Relaxed structures from a DFT study of these cases:
- N on O's site with added H near the interface of amorphous Al2O3 on amorphous InGaZnO4
- N on O's site near the interface of amorphous Al2O3 on amorphous InGaZnO4

They can include metastable forms and reference structures, such as a clean host or a free molecule. Learned potentials proposed many of the starting structures, and made any amorphous part.

A periodic cell (Al52Ga20HIn20NO157Zn20), relaxed in r2SCAN:
271
Lattice="11 0 0 0 11 0 0 0 25.6374" pbc="T T T"
Ga 8.346 3.692 0.089
O 9.739 4.904 0.187
O 7.625 9.485 0.25
O 0.343 10.032 0.275
In 2.565 3.962 0.416
O 5.759 7.168 0.639
Zn 6.959 0.234 0.682
Zn 3.551 0.591 0.655
O 5.844 3.219 1.142
Ga 5.726 5.274 1.071
In 3.636 7.507 1.058
In 9.462 9.094 1.13
In 0.078 6.221 1.162
O 1.505 7.827 1.151
O 3.885 5.375 1.366
Zn 10.788 3.085 1.484
O 3.093 2.246 1.599
O 3.433 9.871 1.575
O 0.303 1.156 1.708
O 8.853 2.899 1.698
Zn 1.547 9.716 1.829
O 0.911 4.486 2.218
O 5.925 0.339 2.378
N 9.686 7.406 2.465
Ga 5.945 2.167 2.58
O 8.843 10.637 2.582
O 6.496 5.561 2.864
Ga 10.445 0.369 3.097
Zn 8.333 6.245 3.141
O 4.384 7.766 3.092
Ga 2.936 2.051 3.383
In 4.393 9.97 3.437
O 0.465 9.779 3.487
Zn 8.917 2.84 3.581
O 1.191 6.762 3.725
O 7.195 2.137 3.947
O 4.677 2.721 3.865
Ga 1.495 4.9 3.902
Ga 10.787 7.968 3.894
Zn 5.052 4.724 3.955
O 2.974 0.388 4.116
Zn 2.946 7.212 4.282
In 7.511 10.966 4.273
O 1.815 3.033 4.413
O 9.246 4.635 4.358
In 5.982 7.421 4.419
O 10.152 1.53 4.513
O 6.091 9.477 4.52
O 3.284 5.254 4.601
H 10.151 4.826 4.697
Zn 1.671 10.207 4.995
O 7.869 6.94 5.098
O 3.062 8.896 5.171
Ga 5.753 2.41 5.511
Zn 0.212 2.781 5.648
O 6.153 4.248 5.584
O 0.673 4.847 5.706
O 10.672 8.081 5.714
O 8.846 10.153 5.708
O 6.672 0.937 6.063
In 8.095 5.056 6.098
O 5.069 6.839 6.221
In 2.804 3.979 6.283
O 4.15 2.284 6.561
Zn 0.293 6.491 6.658
In 8.751 8.275 6.696
O 0.93 10.726 6.735
In 9.852 0.506 6.874
In 3.882 8.31 6.998
Zn 2.766 0.882 7.089
O 9.709 2.616 7.099
O 1.497 2.533 7.175
O 9.4 6.243 7.386
O 4.192 10.392 7.387
Zn 5.549 5.408 7.488
O 1.777 7.593 7.583
O 7.021 8.795 7.835
Ga 0.854 9.211 7.833
In 6.38 10.823 7.763
O 7.34 4.443 7.932
O 3.9 4.476 7.995
O 8.401 0.394 8.439
Ga 4.348 2.709 8.53
O 10.14 8.908 8.454
In 8.029 2.557 8.569
O 6.01 1.884 8.669
In 0.22 3.078 8.779
O 3.276 1.171 9.111
Zn 8.547 5.531 9.075
O 4.169 8.313 9.113
O 10.887 1.052 9.318
O 5.85 6.111 9.348
O 1.924 9.723 9.328
Ga 3.849 10.207 9.282
Zn 2.221 7.563 9.585
O 9.44 3.844 9.667
In 6.284 8.151 9.686
O 5.64 10.409 9.929
Zn 1.573 0.516 10.005
O 1.641 3.9 10.024
Ga 9.966 7.947 10.062
O 8.293 7.098 10.223
In 9.345 0.216 10.438
O 4.486 3.402 10.381
Ga 4.653 5.263 10.43
O 0.443 6.93 10.372
Zn 5.973 1.38 10.582
O 7.908 1.738 10.686
O 3.147 6.384 10.806
Ga 2.824 2.984 11.186
O 9.739 9.369 11.27
O 2.095 1.367 11.622
In 1.183 5.34 11.612
In 9.132 3.045 11.729
O 3.38 9.355 11.814
Zn 7.466 6.37 11.984
Ga 4.19 7.503 11.995
O 5.889 8.444 11.99
O 5.379 5.913 12.082
O 5.146 1.23 12.284
O 10.946 3.68 12.293
Zn 5.03 10.318 12.32
O 8.069 4.649 12.45
O 10.067 1.012 12.46
O 2.801 4.187 12.553
Ga 0.866 1.233 12.961
Ga 9.788 8.93 13.074
O 8.284 7.785 13.233
Ga 2.272 9.134 13.306
O 0.527 8.281 13.398
Zn 4.307 4.849 13.473
O 3.213 7.368 13.518
O 0.57 5.621 13.638
Ga 5.928 2.015 13.707
O 7.796 2.198 13.751
Ga 6.67 8.455 13.808
O 1.472 10.751 13.881
O 5.856 3.818 14.034
Al 0.04 4.006 14.093
Al 7.707 4.097 14.085
O 6.247 10.215 14.069
O 0.814 2.408 14.329
O 9.494 9.994 14.539
Al 0.631 6.997 14.638
In 9.29 1.105 14.79
O 9.393 3.835 14.849
O 7.42 5.611 15.052
O 3.073 9.252 15.098
O 5.702 7.625 15.238
O 4.097 5.704 15.344
Al 3.608 7.524 15.332
O 5.318 1.459 15.399
O 10.175 7.266 15.577
Al 1.894 10.447 15.637
O 1.944 6.783 15.748
Al 6.173 10.935 15.687
O 3.035 3.394 15.791
Al 5.791 5.72 15.856
O 0.648 4.261 16.005
Al 8.622 6.509 16.045
Al 9.796 9.009 16.011
Al 1.355 2.51 16.069
Al 2.42 5.05 16.075
O 7.824 0.308 16.228
O 2.199 1 16.304
O 8.159 8.277 16.327
Al 4.563 2.772 16.412
O 0.417 9.688 16.383
O 10.481 1.89 16.473
Al 9.768 3.584 16.678
O 5.707 4.122 16.795
O 5.504 9.758 16.8
Al 6.496 8.237 16.944
O 8.038 2.818 17.226
O 8.904 5.163 17.188
O 3.934 7.67 17.281
O 6.637 6.409 17.382
Al 7.257 4.335 17.633
O 2.69 10.165 17.694
Al 7.881 1.161 17.785
O 2.492 5.21 17.846
Al 4.154 9.318 17.846
O 4.24 1.933 17.916
Al 2.587 1.051 18.147
O 1.502 2.603 18.051
Al 0.95 9.593 18.104
Al 2.715 6.877 18.335
O 10.283 3.53 18.506
O 6.457 0.542 18.637
O 1.357 7.949 18.559
O 10.186 9.109 18.621
Al 10.863 1.821 18.689
Al 1.151 4.314 18.688
O 6.763 8.517 18.708
O 0.851 0.24 18.837
O 9.304 0.842 18.772
O 0.105 5.751 18.907
Al 7.207 6.808 19.157
O 7.471 4.723 19.343
Al 9.451 5.057 19.253
Al 10.694 7.445 19.317
O 8.937 6.836 19.357
Al 5.06 1.498 19.451
O 4.548 9.334 19.615
Al 9.476 10.335 19.685
Al 6.377 9.966 19.792
O 3.307 0.858 19.887
O 3.471 6.743 19.931
O 5.95 6.386 20.334
O 5.914 2.795 20.416
O 1.874 4.267 20.371
O 0.451 1.972 20.475
O 7.982 10.201 20.514
Al 0.99 0.242 20.729
Al 4.855 7.766 20.727
Al 6.116 4.618 20.768
O 2.039 9.755 20.833
O 5.53 0.323 20.864
O 9.766 4.707 20.994
O 0.11 7.463 21.037
Al 3.736 10.425 20.969
Al 2.963 5.494 21.065
O 10.447 10.43 21.102
O 6.23 8.766 21.43
Al 1.288 3.046 21.559
O 4.391 4.592 21.627
Al 6.524 1.607 21.75
Al 1.664 8.191 21.788
Al 0.119 5.764 21.898
O 8.211 2.167 22.028
O 3.662 8.321 21.988
Al 7.616 9.595 22.135
Al 8.768 3.923 22.212
O 1.901 6.352 22.162
O 7.188 4.796 22.263
O 1.036 0.505 22.529
O 2.74 2.472 22.473
O 0.541 4.089 22.718
O 3.875 10.935 22.783
Al 4.174 3.387 22.907
Al 10.636 10.269 22.882
O 7.001 0.084 23.01
O 9.095 9.076 22.973
O 5.627 2.378 23.103
Al 2.495 0.903 23.307
O 10.031 5.994 23.27
O 0.817 8.917 23.283
O 5.11 6.461 23.549
Al 4.199 7.918 23.611
Al 8.653 1.621 23.724
Al 6.663 5.765 23.679
Al 9.383 7.5 23.809
Al 5.366 10.812 23.75
O 9.236 3.393 23.882
O 9.992 0.52 24.143
O 7.666 7.165 24.193
O 5.432 9.111 24.24
Al 10.885 4.334 24.406
O 4.125 3.499 24.669
O 2.9 8.109 24.753
O 2.142 0.695 24.973
Al 5.717 2.606 25.01
Al 1.109 8.486 25.028
O 7.529 1.93 25.123
O 6.774 4.652 25.105
O 5.221 0.797 25.232
O 1.24 5.308 25.196
Al 6.63 8.218 25.201
O 0.468 2.744 25.285
O 10.357 7.791 25.25
Al 0.421 0.899 25.485

A periodic cell (Al52Ga20HIn20NO157Zn20), relaxed in r2SCAN:
271
Lattice="11 0 0 0 11 0 0 0 25.6374" pbc="T T T"
Ga 8.278 3.591 0.116
O 9.5 5.105 0.234
O 7.641 9.479 0.19
O 0.326 10.019 0.239
In 2.584 3.992 0.451
O 5.788 7.19 0.642
Zn 6.967 0.186 0.748
Zn 3.517 0.6 0.683
O 5.848 3.203 1.132
Ga 5.737 5.304 1.091
In 3.661 7.564 1.055
O 1.518 7.849 1.141
In 9.444 9.057 1.123
O 3.889 5.418 1.301
In 0.154 6.251 1.291
O 3.069 2.267 1.634
Zn 10.917 3.002 1.613
O 3.385 9.879 1.588
O 0.323 1.087 1.722
O 8.981 2.939 1.665
Zn 1.494 9.748 1.842
O 0.935 4.494 2.239
O 5.838 0.308 2.375
N 9.659 7.394 2.476
O 8.761 10.678 2.452
Ga 5.821 2.144 2.573
O 6.478 5.556 2.872
Ga 10.351 0.361 3.083
O 4.354 7.748 3.081
Zn 8.456 6.082 3.268
Ga 2.846 2.076 3.432
O 0.382 9.782 3.479
In 4.289 9.935 3.492
Zn 8.806 2.97 3.572
O 1.139 6.764 3.704
O 7.152 2.113 3.85
O 4.61 2.714 3.884
Ga 10.729 7.974 3.929
Zn 5.046 4.723 3.99
Ga 1.392 4.918 3.998
O 2.885 0.396 4.121
In 7.394 10.951 4.165
O 9.341 4.613 4.342
Zn 2.932 7.161 4.272
O 1.68 3.049 4.419
In 6.004 7.378 4.37
O 10.091 1.526 4.492
O 6.023 9.439 4.511
O 3.261 5.222 4.576
Zn 1.587 10.209 5.014
O 7.864 6.903 5.128
O 2.978 8.884 5.124
Ga 5.706 2.438 5.516
O 8.779 10.097 5.516
O 6.178 4.244 5.578
Zn 0.108 3.012 5.658
O 10.65 8.125 5.743
O 0.871 4.95 5.904
O 6.595 0.922 5.97
In 8.284 4.97 6.074
O 5.017 6.857 6.17
In 2.797 4.053 6.378
In 9.765 0.607 6.501
O 4.127 2.333 6.593
Zn 0.289 6.565 6.736
In 8.7 8.278 6.651
O 0.824 10.777 6.721
O 9.674 2.705 7.019
In 3.834 8.332 6.961
Zn 2.704 0.953 7.109
O 1.462 2.552 7.184
O 4.125 10.427 7.331
Zn 5.62 5.423 7.406
O 9.42 6.314 7.439
O 1.73 7.719 7.617
In 6.337 10.841 7.687
O 7.038 8.839 7.831
O 7.39 4.461 7.882
Ga 0.796 9.329 7.897
O 3.976 4.517 8.044
O 8.427 0.447 8.16
In 8.059 2.571 8.547
Ga 4.387 2.727 8.565
O 10.092 9.05 8.598
O 6.049 1.889 8.661
In 0.231 3.077 8.808
O 3.294 1.195 9.13
Zn 8.543 5.529 9.08
O 4.16 8.355 9.072
Ga 3.846 10.25 9.238
O 5.883 6.145 9.29
O 1.919 9.79 9.358
O 10.918 1.128 9.508
Zn 2.23 7.624 9.595
O 9.432 3.818 9.67
In 6.275 8.171 9.674
O 5.667 10.413 9.836
O 1.685 3.9 10.022
In 9.329 10.955 10.017
Zn 1.608 0.544 10.119
Ga 9.97 7.911 10.12
O 8.298 7.087 10.244
O 4.526 3.425 10.395
Ga 4.665 5.292 10.351
O 0.467 6.929 10.374
Zn 6.076 1.293 10.572
O 8.033 1.53 10.604
O 3.174 6.417 10.774
Ga 2.869 3.002 11.205
O 9.751 9.378 11.289
In 1.197 5.33 11.602
O 2.163 1.394 11.71
In 9.179 2.858 11.74
O 3.371 9.368 11.829
O 5.416 5.932 12.029
Zn 7.505 6.285 11.975
Ga 4.206 7.514 11.978
O 5.881 8.488 11.964
O 5.191 1.231 12.253
O 10.947 3.683 12.264
O 8.096 4.539 12.396
Zn 4.994 10.332 12.383
O 2.83 4.234 12.542
O 10.102 1.064 12.749
Ga 0.923 1.261 13.049
Ga 9.787 8.94 13.087
O 8.292 7.754 13.212
Ga 2.279 9.128 13.325
Zn 4.341 4.896 13.439
O 0.537 8.28 13.406
O 3.246 7.361 13.514
O 0.598 5.612 13.643
Ga 5.914 2.039 13.699
O 7.77 2.184 13.765
Ga 6.68 8.439 13.769
O 1.507 10.748 13.925
O 5.859 3.843 14.034
Al 0.057 3.998 14.055
Al 7.739 4.062 14.057
O 6.241 10.193 14.065
O 0.983 2.515 14.34
Al 0.652 6.988 14.64
O 9.475 9.94 14.577
In 9.299 1.074 14.782
O 9.43 3.814 14.836
O 7.458 5.58 15.04
O 3.104 9.238 15.112
O 5.734 7.607 15.224
O 4.118 5.698 15.35
Al 3.639 7.511 15.328
O 5.309 1.449 15.387
O 10.201 7.235 15.588
Al 1.927 10.432 15.667
Al 6.179 10.928 15.671
O 3.06 3.403 15.844
Al 5.819 5.679 15.831
O 1.968 6.783 15.752
Al 8.647 6.483 16.04
Al 9.818 8.972 16.029
Al 1.393 2.523 16.089
O 0.656 4.271 16.094
Al 2.439 5.053 16.091
O 7.823 0.302 16.224
O 2.221 0.996 16.322
Al 4.581 2.756 16.423
O 8.187 8.239 16.358
O 0.441 9.66 16.394
O 10.523 1.881 16.465
Al 9.818 3.582 16.666
O 5.734 4.095 16.794
O 5.526 9.749 16.797
Al 6.509 8.213 16.927
O 8.069 2.804 17.225
O 8.924 5.148 17.197
O 3.958 7.662 17.289
O 6.645 6.382 17.375
Al 7.282 4.316 17.625
O 2.706 10.149 17.7
Al 7.893 1.151 17.775
Al 4.177 9.311 17.84
O 4.26 1.914 17.928
O 2.514 5.213 17.865
O 1.525 2.587 18.076
Al 0.964 9.573 18.11
Al 2.602 1.04 18.154
Al 2.735 6.878 18.338
O 10.298 3.516 18.517
O 6.473 0.536 18.648
O 1.369 7.936 18.586
O 10.195 9.09 18.626
Al 10.878 1.805 18.67
Al 1.154 4.31 18.662
O 6.762 8.5 18.704
O 0.863 0.22 18.839
O 9.319 0.825 18.76
O 0.11 5.741 18.925
Al 7.213 6.792 19.142
O 7.478 4.7 19.345
Al 9.457 5.039 19.252
Al 10.694 7.431 19.324
O 8.939 6.818 19.37
Al 5.072 1.484 19.46
O 4.559 9.331 19.617
Al 9.486 10.325 19.676
Al 6.388 9.959 19.776
O 3.313 0.844 19.901
O 3.486 6.741 19.938
O 5.964 6.377 20.334
O 5.915 2.786 20.433
O 1.875 4.263 20.366
O 0.453 1.948 20.476
O 7.99 10.2 20.506
Al 1.001 0.226 20.723
Al 4.869 7.76 20.72
Al 6.128 4.611 20.76
O 2.045 9.736 20.842
O 5.541 0.313 20.877
O 9.767 4.697 21.009
Al 3.743 10.41 20.976
Al 2.97 5.485 21.054
O 0.099 7.445 21.054
O 10.454 10.419 21.096
O 6.238 8.76 21.436
Al 1.305 3.026 21.531
O 4.398 4.591 21.634
Al 6.521 1.607 21.756
Al 1.667 8.173 21.786
Al 0.126 5.74 21.885
O 3.67 8.307 21.985
O 8.212 2.173 22.052
Al 7.612 9.607 22.122
Al 8.766 3.917 22.226
O 1.904 6.33 22.162
O 7.19 4.786 22.268
O 1.048 0.479 22.532
O 2.746 2.457 22.46
O 0.549 4.048 22.71
O 3.878 10.923 22.798
Al 4.171 3.379 22.903
Al 10.644 10.271 22.871
O 7.017 0.096 23.022
O 9.091 9.088 22.953
O 5.622 2.367 23.118
Al 2.499 0.898 23.313
O 10.056 5.967 23.294
O 0.79 8.885 23.279
O 5.137 6.472 23.568
Al 4.208 7.918 23.606
Al 8.622 1.585 23.729
Al 6.672 5.749 23.683
Al 9.439 7.531 23.748
Al 5.371 10.808 23.762
O 9.216 3.413 23.934
O 9.986 0.52 24.126
O 7.731 7.119 24.21
O 5.45 9.102 24.224
Al 10.905 4.275 24.368
O 4.096 3.481 24.668
O 2.9 8.11 24.739
O 2.118 0.75 24.982
Al 5.673 2.569 25.021
Al 1.103 8.48 25.03
O 7.507 1.893 25.134
O 6.781 4.656 25.122
O 5.195 0.777 25.248
O 10.351 7.755 25.247
Al 6.652 8.201 25.172
O 0.357 2.746 25.329
O 1.141 5.263 25.259
H 9.068 5.832 25.406
Al 0.385 0.886 25.478

A periodic cell (Al52Ga20HIn20NO157Zn20), relaxed in r2SCAN:
271
Lattice="11 0 0 0 11 0 0 0 25.6374" pbc="T T T"
Ga 8.335 3.641 0.098
O 9.738 4.851 0.22
O 0.323 9.98 0.236
O 7.638 9.5 0.264
In 2.574 3.959 0.449
Zn 6.863 0.23 0.628
O 5.763 7.186 0.637
Zn 3.505 0.59 0.666
In 9.512 8.993 0.966
O 5.817 3.201 1.139
Ga 5.746 5.288 1.081
In 3.642 7.503 1.064
O 1.497 7.799 1.118
In 0.094 6.176 1.171
O 3.899 5.378 1.343
Zn 10.772 3.062 1.506
O 3.044 2.228 1.628
O 3.41 9.864 1.578
O 0.195 1.086 1.692
O 8.834 2.762 1.67
Zn 1.524 9.677 1.813
O 0.921 4.459 2.216
O 5.95 0.326 2.385
N 9.681 7.435 2.448
Ga 5.912 2.16 2.583
O 8.882 10.41 2.79
O 6.503 5.564 2.855
O 4.384 7.75 3.087
Ga 10.511 0.38 3.192
Zn 8.466 6.112 3.229
H 8.973 9.592 3.312
Ga 2.896 2.074 3.429
O 0.482 9.768 3.49
In 4.333 9.935 3.462
Zn 8.859 2.963 3.566
O 1.214 6.742 3.699
O 7.173 2.149 3.946
O 4.653 2.712 3.875
Zn 5.048 4.735 3.94
Ga 10.82 7.921 3.889
Ga 1.408 4.886 3.955
O 2.942 0.393 4.129
O 9.323 4.636 4.305
Zn 2.987 7.145 4.319
In 7.351 0.061 4.389
O 1.712 3.025 4.417
In 6.027 7.397 4.374
O 6.051 9.472 4.529
O 10.104 1.514 4.559
O 3.274 5.202 4.572
Zn 1.665 10.193 5.035
O 7.894 6.95 5.108
O 3.047 8.879 5.141
Ga 5.705 2.496 5.546
O 6.16 4.301 5.571
Zn 0.125 2.962 5.659
O 10.668 8.112 5.693
O 8.787 10.159 5.654
O 0.855 4.923 5.869
In 8.272 5.001 6.036
O 6.619 1.027 6.132
O 5.037 6.862 6.165
In 2.786 4.062 6.365
O 4.12 2.354 6.591
Zn 0.304 6.556 6.695
In 8.741 8.283 6.689
O 0.889 10.757 6.735
In 9.829 0.567 6.75
In 3.902 8.35 6.983
Zn 2.731 0.943 7.106
O 9.694 2.677 7.072
O 1.474 2.551 7.188
Zn 5.617 5.418 7.395
O 9.43 6.291 7.403
O 4.171 10.434 7.378
O 1.786 7.68 7.591
O 7.021 8.84 7.835
In 6.378 10.864 7.814
O 7.397 4.464 7.854
Ga 0.842 9.28 7.877
O 3.959 4.532 8.052
O 8.434 0.441 8.383
O 10.129 8.942 8.468
In 8.039 2.59 8.56
Ga 4.351 2.741 8.561
O 6.018 1.93 8.695
In 0.226 3.11 8.79
Zn 8.532 5.56 9.047
O 3.283 1.201 9.12
O 4.181 8.348 9.103
O 5.89 6.132 9.286
Ga 3.845 10.238 9.278
O 10.901 1.11 9.381
O 1.925 9.773 9.356
Zn 2.224 7.597 9.578
O 9.438 3.872 9.664
In 6.292 8.164 9.678
O 5.641 10.445 9.926
Zn 1.59 0.567 10.035
O 1.656 3.933 10.029
Ga 9.963 7.958 10.061
O 8.293 7.113 10.222
Ga 4.648 5.294 10.329
In 9.352 0.216 10.407
O 4.49 3.426 10.41
O 0.45 6.959 10.375
Zn 5.979 1.42 10.603
O 7.923 1.735 10.674
O 3.155 6.404 10.772
Ga 2.826 3.026 11.214
O 9.734 9.382 11.27
In 1.177 5.367 11.612
O 2.125 1.399 11.653
In 9.147 3.046 11.716
O 3.383 9.363 11.807
O 5.389 5.925 12.016
Zn 7.465 6.363 11.966
Ga 4.199 7.51 11.969
O 5.893 8.463 11.975
O 5.144 1.241 12.291
O 10.962 3.676 12.284
Zn 5.028 10.329 12.319
O 8.081 4.648 12.442
O 10.063 1.017 12.485
O 2.782 4.229 12.579
Ga 0.867 1.242 12.96
Ga 9.786 8.934 13.071
O 8.284 7.782 13.226
Ga 2.274 9.131 13.294
Zn 4.33 4.886 13.427
O 0.527 8.285 13.398
O 3.227 7.365 13.498
O 0.531 5.635 13.63
Ga 5.922 2.033 13.71
O 7.786 2.204 13.752
Ga 6.671 8.456 13.793
O 1.474 10.751 13.869
O 5.856 3.839 14.025
Al 0.043 4.008 14.086
Al 7.714 4.098 14.076
O 6.244 10.213 14.062
O 0.818 2.413 14.331
O 9.489 9.988 14.542
Al 0.623 7.001 14.639
In 9.291 1.102 14.768
O 9.396 3.829 14.843
O 7.427 5.609 15.049
O 3.071 9.247 15.089
O 5.703 7.622 15.226
O 4.098 5.702 15.333
Al 3.612 7.52 15.315
O 5.316 1.461 15.396
O 10.175 7.268 15.591
Al 1.891 10.445 15.619
O 1.947 6.779 15.733
Al 6.172 10.934 15.677
O 3.034 3.39 15.792
Al 5.792 5.709 15.839
O 0.65 4.262 16.002
Al 8.622 6.509 16.046
Al 9.792 9.01 16.017
Al 1.357 2.509 16.064
Al 2.425 5.047 16.064
O 7.821 0.309 16.218
O 2.198 0.994 16.297
O 8.154 8.275 16.328
Al 4.56 2.77 16.407
O 0.421 9.684 16.372
O 10.481 1.883 16.471
Al 9.767 3.578 16.669
O 5.704 4.117 16.787
O 5.503 9.757 16.793
Al 6.489 8.23 16.934
O 8.035 2.816 17.224
O 8.901 5.159 17.188
O 3.934 7.666 17.276
O 6.632 6.403 17.373
Al 7.251 4.333 17.625
O 2.692 10.162 17.694
Al 7.877 1.158 17.773
O 2.491 5.205 17.839
Al 4.154 9.315 17.837
O 4.239 1.93 17.91
O 1.503 2.595 18.046
Al 2.586 1.046 18.136
Al 0.952 9.586 18.089
Al 2.713 6.872 18.326
O 10.285 3.523 18.491
O 6.454 0.54 18.634
O 1.356 7.946 18.556
O 10.179 9.099 18.597
Al 10.859 1.811 18.668
Al 1.144 4.309 18.672
O 6.751 8.509 18.704
O 0.845 0.229 18.826
O 9.299 0.832 18.761
O 0.1 5.748 18.886
Al 7.2 6.799 19.148
Al 9.446 5.05 19.232
O 7.46 4.726 19.336
Al 10.688 7.437 19.303
Al 5.057 1.498 19.443
O 8.931 6.83 19.353
O 4.544 9.334 19.611
Al 9.471 10.323 19.665
Al 6.372 9.965 19.782
O 3.305 0.86 19.879
O 3.46 6.737 19.928
O 5.944 6.386 20.334
O 5.905 2.8 20.407
O 1.852 4.262 20.37
O 0.441 1.955 20.462
O 7.979 10.19 20.503
Al 0.98 0.229 20.714
Al 4.848 7.763 20.718
Al 6.118 4.62 20.769
O 2.038 9.747 20.823
O 5.53 0.327 20.864
O 9.773 4.675 20.961
O 0.105 7.445 21.027
Al 3.728 10.431 20.952
Al 2.952 5.484 21.059
O 10.442 10.405 21.084
O 6.217 8.769 21.433
Al 1.268 3.03 21.549
O 4.381 4.586 21.628
Al 6.521 1.626 21.733
Al 1.667 8.172 21.767
Al 0.106 5.731 21.875
O 8.202 2.184 22.024
O 3.653 8.294 21.985
Al 7.61 9.593 22.123
Al 8.792 3.952 22.236
O 1.882 6.328 22.161
O 7.189 4.796 22.269
O 1.016 0.492 22.519
O 2.719 2.458 22.471
O 0.509 4.054 22.721
O 3.856 10.924 22.769
Al 4.152 3.376 22.901
Al 10.632 10.248 22.862
O 7.013 0.087 23.01
O 9.089 9.055 22.956
O 5.603 2.36 23.094
O 9.938 5.927 23.2
Al 2.473 0.886 23.305
O 0.826 8.902 23.258
O 5.12 6.457 23.555
Al 4.216 7.914 23.602
Al 8.615 1.589 23.705
Al 6.667 5.755 23.692
Al 9.368 7.457 23.744
Al 5.355 10.822 23.719
O 9.223 3.356 23.906
O 9.964 0.488 24.131
O 7.667 7.164 24.208
O 5.444 9.123 24.229
Al 10.883 4.254 24.428
O 4.103 3.485 24.665
O 2.919 8.095 24.745
O 2.107 0.656 24.969
Al 5.691 2.602 25.006
Al 1.135 8.436 24.985
O 7.484 1.904 25.102
O 6.777 4.643 25.119
O 5.173 0.786 25.218
O 1.228 5.26 25.186
O 10.394 7.701 25.162
Al 6.632 8.229 25.2
O 0.443 2.694 25.301
Al 0.378 0.865 25.465
